Relaxed structures: amorphous Si64Al21Y15 oxide

A learned potential made each cell by melting and quenching, and set its density. DFT then relaxed only the atoms.

A cell of the glass (Al6O51Si18Y4), relaxed in r2SCAN:
79
Lattice="10.3884 0 0 0 10.3884 0 0 0 10.3884" pbc="T T T"
O 8.474 0.639 0.343
Si 0.37 3.834 0.441
O 8.558 6.428 0.414
O 1.874 3.251 0.523
Si 8.526 9.44 0.582
Si 5.621 3.495 0.728
O 3.255 6.573 0.797
O 7.175 3.025 0.855
O 7.201 8.912 1.345
O 9.734 8.864 1.53
O 9.99 4.213 1.942
O 4.553 9.841 2.047
O 5.04 3.492 2.215
O 1.835 10.239 2.151
Al 8.033 3.606 2.267
Si 3.108 6.49 2.422
Y 8.129 7.008 2.416
Al 6.131 9.53 2.591
O 1.755 5.588 2.678
O 7.199 5.073 2.841
Si 3.164 9.578 2.759
Al 0.28 9.759 2.765
O 2.881 7.986 2.951
O 4.343 5.884 3.224
O 9.448 0.468 3.276
Si 0.378 5.043 3.279
Al 5.529 4.645 3.38
O 6.796 0.379 3.569
O 6.354 8.021 3.567
O 8.072 2.658 3.719
O 9.815 6.26 3.787
Si 8.18 1.058 4.009
O 0.707 8.921 4.298
O 0.538 3.917 4.393
O 3.336 10.12 4.35
O 1.293 1.351 4.781
O 5.624 4.091 5.126
Si 6.408 8.009 5.197
Al 1.536 10.134 5.357
Si 0.926 2.736 5.461
O 7.972 8.179 5.555
O 8.206 0.937 5.682
Y 9.965 7.771 5.749
O 5.956 6.567 5.765
O 5.34 9.049 5.806
Si 4.217 10.211 5.771
O 4.943 1.184 6.184
O 2.269 3.28 6.212
Si 5.194 5.246 6.191
O 3.612 5.466 6.39
Y 6.641 2.331 6.464
O 10.166 2.516 6.553
O 0.202 9.826 6.618
O 2.852 9.886 6.65
Al 9.522 0.937 6.994
Si 2.518 4.537 7.147
O 1.15 5.462 7.271
O 5.754 4.697 7.652
O 8.019 1.787 8.202
O 9.622 6.787 8.259
O 10.145 0.688 8.732
O 2.946 4.137 8.653
Si 0.672 6.117 8.686
O 7.008 6.679 8.693
Y 1.835 10.041 8.656
O 4.404 6.707 8.876
O 2.524 1.545 8.987
Si 5.706 5.751 8.966
O 1.752 7.262 9.041
Si 8.396 7.112 9.38
Si 9.001 1.552 9.495
O 8.544 8.727 9.504
Si 2.979 2.86 9.716
Si 3.258 7.423 9.805
O 3.317 8.996 9.832
O 0.46 5.165 9.936
O 4.52 2.706 10.208
O 9.682 2.864 10.163
O 5.739 4.963 10.35

A cell of the glass (Al6O51Si18Y4), relaxed in r2SCAN:
79
Lattice="10.3884 0 0 0 10.3884 0 0 0 10.3884" pbc="T T T"
O 9.829 5.223 0.331
O 1.483 7.515 0.34
Si 7.022 3.035 0.45
O 1.298 3.248 0.463
O 3.943 5.938 0.521
O 5.911 4.173 0.677
O 9.203 7.86 0.78
Si 8.17 9.077 0.776
Y 0.008 1.326 1.002
O 6.572 1.587 0.972
Si 2.628 6.641 1.188
Al 10.331 6.662 1.222
O 1.782 10.258 1.19
O 8.903 0.01 1.441
O 4.361 0.622 1.375
O 8.341 3.244 1.406
O 6.742 8.694 1.408
Si 4.793 4.965 1.543
O 1.571 5.538 1.762
Al 1.809 3.755 2.149
Si 2.969 0.454 2.181
Si 5.643 1.194 2.224
O 3.646 4.032 2.213
O 3.187 7.657 2.274
O 2.46 1.93 2.649
O 0.075 3.172 2.746
O 5.496 5.818 2.75
Si 8.948 3.796 2.808
Y 5.265 8.371 2.832
O 8.655 5.395 2.958
O 0.088 7.188 3.031
O 5.327 2.449 3.204
O 3.403 9.808 3.339
O 6.045 0.114 3.388
Al 3.73 2.923 3.821
Y 1.757 8.481 3.949
Si 9.597 6.257 4.052
O 8.45 2.967 4.168
O 2.096 3.855 4.156
O 1.223 0.219 4.532
Al 5.597 5.555 4.514
O 2.546 6.664 4.747
O 10.257 5.071 4.859
O 5.617 7.277 4.925
Al 5.532 0.756 5.031
O 4.187 4.558 4.976
O 3.77 1.417 5.08
Si 2.628 5.136 5.108
O 8.989 7.371 5.095
Y 0.291 2.97 5.241
O 6.883 4.71 5.287
Si 7.456 3.243 5.491
Si 2.319 0.684 5.649
O 6.493 2.022 5.733
O 5.848 9.678 5.921
Si 5.846 8.137 6.329
O 2.757 9.604 6.327
O 1.594 1.829 6.498
O 1.813 4.9 6.51
Si 8.852 7.515 6.724
O 8.591 3.227 6.751
O 7.237 7.539 6.999
O 9.887 6.373 7.34
O 4.552 7.882 7.3
O 9.423 8.928 7.315
Si 1.098 5.991 7.534
O 1.937 7.365 7.487
Si 3.081 8.542 7.553
O 8.829 1.003 8.025
Si 8.646 2.574 8.269
Si 9.198 9.912 8.595
O 1.277 5.164 8.909
O 2.912 9.225 8.99
O 9.965 3.087 9.06
O 7.416 2.952 9.264
O 7.996 9.45 9.549
O 0.187 10.086 9.493
Si 0.401 4.245 9.909
Al 1.604 9.204 10.105

A cell of the glass (Al6O51Si18Y4), relaxed in r2SCAN:
79
Lattice="10.3884 0 0 0 10.3884 0 0 0 10.3884" pbc="T T T"
O 0.101 8.81 0.089
O 5.023 3.576 0.219
O 1.62 6.487 0.168
Si 5.955 7.159 0.384
O 8.515 0.202 0.58
O 9.777 4.828 0.596
Si 7.643 1.581 0.738
O 3.743 1.524 1.016
Si 2.225 2.115 1.086
O 2.287 3.793 1.052
Al 1.017 5.174 1.121
O 5.05 6.073 1.147
O 6.869 8.107 1.292
Al 4.179 4.587 1.361
O 7.268 2.17 2.197
Y 8.643 8.719 2.231
O 1.4 1.402 2.295
O 1.037 5.705 2.727
O 3.928 4.292 3.034
O 9.499 0.094 3.187
Si 0.643 0.508 3.458
O 6.307 0.328 3.634
Si 6.765 1.878 3.723
O 1.312 9.408 3.764
O 7.294 8.305 4.028
Si 0.53 5.828 4.225
O 9.379 6.426 4.175
O 5.598 2.838 4.294
Si 4.257 3.799 4.497
Si 6.41 9.485 4.678
O 8.016 1.998 4.765
O 0.749 1.312 4.865
O 0.763 4.468 5.039
O 1.425 7.015 4.974
O 4.887 8.98 5.007
Y 7.489 6.312 5.092
Si 1.263 8.585 5.175
O 3.112 2.975 5.35
O 4.655 5.144 5.417
Al 1.11 2.895 5.669
O 7.695 4.381 5.766
O 10.245 8.852 6.041
Si 8.205 2.964 6.147
O 2.45 9.237 6.078
O 7.119 9.939 6.06
Si 3.985 9.659 6.171
Y 9.249 0.478 6.269
O 4.374 0.828 6.369
O 9.78 2.688 6.434
Al 3.624 2.317 7.133
Si 4.557 5.302 7.068
O 8.181 6.892 7.163
O 7.502 1.975 7.257
O 1.828 2.225 7.364
O 6.09 5.686 7.418
Al 9.45 8.048 7.465
O 4.562 9.061 7.601
O 4.093 3.918 7.653
O 3.729 6.571 7.703
Y 6.234 0.393 7.968
O 8.583 9.405 8.248
Si 7.418 5.935 8.286
O 0.224 7.262 8.413
O 10.269 0.793 8.45
O 8.33 4.66 8.614
Si 3.867 7.931 8.598
O 4.402 1.615 8.734
Si 0.87 2.055 8.686
O 0.172 3.465 8.946
O 2.437 8.471 9.1
Al 9.538 10.033 9.611
O 7.06 6.567 9.7
Si 1.095 7.712 9.687
Si 9.252 3.972 9.753
O 4.927 7.987 9.799
O 1.597 1.637 10.064
O 6.239 1.203 10.325
Si 4.792 2.046 10.254
O 8.423 2.686 10.287

A cell of the glass (Al6O51Si18Y4), relaxed in r2SCAN:
79
Lattice="10.3884 0 0 0 10.3884 0 0 0 10.3884" pbc="T T T"
O 0.648 8.889 0.027
O 2.409 1.911 0.12
O 7.907 5.68 0.109
O 3.576 8.235 0.353
O 0.188 3.818 0.974
O 5.26 6.074 1.117
Si 4.654 4.481 1.192
O 9.837 7.064 1.219
O 8.825 9.702 1.218
Si 8.925 0.944 1.436
O 3.08 4.65 1.513
Si 8.47 6.242 1.512
Al 10.307 8.735 1.761
O 3.307 10.185 1.934
O 0.115 0.953 2.034
Si 3.366 8.432 2.036
O 7.377 7.202 2.218
O 7.966 1.729 2.4
Si 10.32 4.375 2.404
O 5.045 8.416 2.441
O 1.623 8.517 2.402
O 5.437 3.95 2.497
Si 5.809 7.017 2.515
O 8.809 5.019 2.554
O 3.263 6.902 2.741
Si 2.608 5.457 2.866
O 1.024 5.409 2.998
Si 3.22 0.471 3.456
Si 0.39 1.658 3.459
O 10.256 3.188 3.542
O 4.541 1.307 3.709
O 1.947 1.496 3.719
O 10.011 8.944 3.665
O 5.681 6.109 3.854
Si 5.018 4.63 3.95
O 3.408 4.716 4.086
Y 7.917 2.924 4.235
Al 1.43 8.615 4.23
O 2.904 9.579 4.391
O 9.67 1.06 4.543
Si 9.523 9.853 4.935
O 5.683 3.628 4.987
Al 5.113 1.966 5.178
O 1.535 7.25 5.246
O 6.764 1.386 5.503
O 8.061 9.538 5.533
O 8.483 4.121 5.797
O 0.494 9.646 5.827
O 3.979 1.595 6.407
Si 7.14 0.157 6.509
O 9.953 6.13 6.621
Si 1.049 6.717 6.66
Si 8.987 4.886 7.095
O 5.668 10.066 7.103
O 2.15 5.639 7.156
Al 1.359 9.631 7.35
Si 4.288 0.472 7.486
O 8.079 0.466 7.731
O 3.085 9.789 7.758
O 7.719 5.637 7.863
O 1.001 7.937 7.851
O 9.79 3.95 8.115
O 0.743 0.377 8.549
Si 2.504 5.341 8.699
O 2.648 3.676 8.777
O 4.291 1.303 8.936
O 3.92 5.936 9.119
Si 7.677 6.601 9.144
O 8.983 7.612 9.11
O 6.323 7.468 9.341
Y 9.151 9.931 9.275
Y 0.336 2.775 9.533
Si 3.568 2.618 9.644
O 1.288 5.88 9.621
Al 0.29 7.294 9.681
Al 4.765 7.107 10.012
Y 2.446 10.171 10.114
O 9.082 1.482 10.304
O 4.777 3.451 10.358

A cell of the glass (Al6O51Si18Y4), relaxed in r2SCAN:
79
Lattice="10.3884 0 0 0 10.3884 0 0 0 10.3884" pbc="T T T"
O 2.063 4.239 0.406
Si 0.656 3.52 0.609
O 9.045 6.787 0.649
O 5.378 3.393 1.003
O 0.499 1.995 1.119
Si 6.931 3.722 1.169
Al 1.279 9.095 1.225
O 9.98 4.469 1.362
O 6.735 10.369 1.436
O 1.891 7.532 1.575
O 2.376 0.045 1.738
Si 8.966 5.662 1.777
O 7.453 5.059 1.938
O 10.135 9.464 1.934
O 7.619 2.479 1.983
Y 4.571 9.928 2.069
O 4.385 7.87 2.347
Si 7.229 1.039 2.543
Al 1.406 1.367 2.488
Si 3.026 7.053 2.606
O 3.18 5.424 2.703
O 1.998 2.912 2.991
O 9.388 6.258 3.23
Si 9.712 9.9 3.414
O 8.429 0.492 3.457
O 5.855 1.114 3.513
Si 2.962 4.054 3.522
O 4.408 3.336 3.768
O 0.628 0.419 3.956
O 2.527 7.513 4.129
O 3.439 0.866 4.342
Si 4.699 1.876 4.391
O 9.331 8.65 4.383
Si 9.039 7.054 4.576
O 2.355 4.467 4.999
O 7.485 6.712 4.993
O 4.762 6.651 5.364
Si 3.334 7.39 5.512
O 6.057 4.503 5.813
Si 6.233 6.122 5.838
O 10.058 6.607 5.754
Y 1.999 0.297 5.867
O 3.732 8.938 5.932
O 5.047 2.125 5.961
Si 2.194 4.045 6.518
O 2.29 6.796 6.601
O 1.665 2.513 6.793
Si 5.203 3.521 6.76
Si 0.657 6.792 7.026
O 3.693 4.097 7.233
O 0.984 4.935 7.247
O 6.47 6.483 7.381
O 0.696 8.446 7.405
Si 4.436 9.304 7.423
O 5.846 9.987 7.515
O 8.464 3.816 7.655
O 3.168 10.255 7.848
O 0.445 0.55 7.915
O 5.883 3.253 8.202
Al 9.874 4.594 8.234
O 4.473 7.931 8.291
O 9.859 6.395 8.372
Al 1.143 2.067 8.487
Si 0.305 9.478 8.612
Si 7.481 3.045 8.694
Si 5.692 6.929 8.749
O 7.722 1.504 8.949
O 9.259 9.062 9.21
O 0.18 3.345 9.308
O 2.595 1.898 9.423
O 6.953 7.754 9.444
Al 8.716 7.402 9.497
Y 6.741 10.122 9.516
Al 3.005 0.214 9.604
O 5.036 5.755 9.564
O 1.447 9.508 9.836
Y 3.971 3.941 9.923
O 7.621 3.891 10.075
O 4.538 10.203 10.291

A cell of the glass (Al5O51Si18Y5), relaxed in r2SCAN:
79
Lattice="10.4254 0 0 0 10.4254 0 0 0 10.4254" pbc="T T T"
O 0.919 9.199 0.295
O 10.292 4.74 0.419
O 9.926 1.852 0.651
Si 1.305 5.486 0.729
Si 10.388 7.914 0.766
O 7.183 6.944 0.902
Al 9.167 3.464 0.955
O 4.906 1.39 1.07
Si 5.757 6.22 1.115
O 4.586 7.417 1.202
Al 7.644 8.636 1.217
O 2.142 4.401 1.604
O 0.816 6.807 1.601
O 9.338 8.61 1.788
Y 0.51 0.313 1.872
O 6.277 9.236 2.111
O 2.344 1.723 2.309
O 3.571 9.623 2.263
O 8.374 3.828 2.399
Si 4.813 8.611 2.375
Al 4.01 0.888 2.464
O 5.633 5.356 2.47
Si 2.364 3.306 2.75
O 3.817 3.589 3.396
O 1.058 3.423 3.74
Si 5.085 4.54 3.748
O 4.79 7.873 3.793
Si 7.957 4.123 3.89
O 10.085 10.314 3.925
O 4.557 1.036 4.093
O 6.431 3.733 4.244
O 8.377 5.615 4.393
O 10.162 7.609 4.709
O 8.958 3.083 4.787
O 4.599 5.524 4.91
Si 0.135 3.517 5.04
Si 0.16 9.175 4.987
Si 4.827 7.11 5.202
O 1.759 9.295 5.159
Si 9.502 6.287 5.372
Si 4.925 0.892 5.638
O 0.144 5.038 5.598
O 6.529 0.625 5.797
Y 8.546 0.903 5.846
O 6.233 7.354 5.904
O 0.505 2.308 6.071
O 3.54 7.584 6.056
O 3.973 10.166 6.348
Si 2.844 9.005 6.356
O 9.844 9.628 6.372
O 4.587 2.267 6.469
O 8.912 6.66 6.843
Al 7.252 7.355 7.257
Si 0.987 2.567 7.643
O 2.413 3.257 7.568
Si 4.029 3.02 7.779
O 1.998 8.847 7.759
O 4.785 4.443 7.9
O 7.528 8.942 7.922
O 10.204 3.504 8.211
O 8.541 0.865 8.288
O 6.997 5.927 8.33
O 0.642 1.247 8.538
Y 0.01 9.42 8.501
O 4.739 7.086 8.594
Si 5.413 5.654 8.765
Si 7.402 10.202 8.926
Y 9.097 5.371 8.968
O 6.051 0.565 9.135
O 4.106 2.199 9.144
Al 9.448 2.13 9.264
O 9.815 7.419 9.736
Y 3.183 8.03 9.677
O 8.314 3.426 9.849
O 2.076 6.071 9.905
O 3.734 10.06 9.857
Si 4.672 0.913 9.971
O 5.419 5.215 10.332
O 8.068 9.722 10.305
